Relaxed crystal structures

Hf3NbB4 (Amm2), relaxed in r2SCAN:
{"group": "Amm2", "cell": {"a": 6.392, "b": 3.447, "c": 9.075}, "sites": [["Hf", "2a", 0, 0, 0], ["Hf", "4c", 0.252, 0, 0.2884], ["Nb", "2b", 0.5, 0, 0.0031], ["B", "2a", 0, 0, 0.6981], ["B", "2b", 0.5, 0, 0.6952], ["B", "4c", 0.2529, 0, 0.5853]]}

Hf3AlB8 (P6/mmm), relaxed in r2SCAN:
{"group": "P6/mmm", "cell": {"a": 6.196, "c": 3.449}, "sites": [["Al", "1a", 0, 0, 0], ["Hf", "3f", 0.5, 0, 0], ["B", "2d", "1/3", "2/3", 0.5], ["B", "6m", 0.1648, 0.3296, 0.5]]}

Hf3AlB8 (P6/mmm), relaxed in LDA:
{"group": "P6/mmm", "cell": {"a": 3.061, "c": 13.646}, "sites": [["Hf", "1a", 0, 0, 0], ["Hf", "2e", 0, 0, 0.2515], ["Al", "1b", 0, 0, 0.5], ["B", "4h", "1/3", "2/3", 0.1262], ["B", "4h", "1/3", "2/3", 0.3827]]}
